Relaxed crystal structures

NaCuO (Cmme), relaxed in r2SCAN:
{"group": "Cmme", "cell": {"a": 6.258, "b": 5.247, "c": 4.92}, "sites": [["Na", "4a", 0.25, 0, 0], ["Cu", "4d", 0, 0, 0.5], ["O", "4g", 0, 0.25, 0.2364]]}

NaCuO (C2/m), relaxed in r2SCAN:
{"group": "C2/m", "cell": {"a": 9.536, "b": 4.322, "c": 4.819, "beta": 92.29}, "sites": [["Na", "4i", 0.2836, 0, 0.7404], ["Cu", "2a", 0, 0, 0], ["Cu", "2c", 0, 0, 0.5], ["O", "4i", 0.1436, 0, 0.2615]]}

MgCuAs (I-4c2), relaxed in r2SCAN:
{"group": "I-4c2", "cell": {"a": 8.3, "c": 11.55}, "sites": [["Mg", "16i", 0.9813, 0.2891, 0.1076], ["Cu", "4a", 0, 0, 0.25], ["Cu", "4b", 0, 0, 0], ["Cu", "8e", 0.2256, 0.2256, 0.25], ["As", "16i", 0.2492, 0.4791, 0.1247]]}

LiCuTe (I-4c2), relaxed in r2SCAN:
{"group": "I-4c2", "cell": {"a": 8.703, "c": 12.044}, "sites": [["Li", "16i", 0.9719, 0.282, 0.1124], ["Cu", "4a", 0, 0, 0.25], ["Cu", "4b", 0, 0, 0], ["Cu", "8e", 0.2163, 0.2163, 0.25], ["Te", "16i", 0.2473, 0.4736, 0.1236]]}
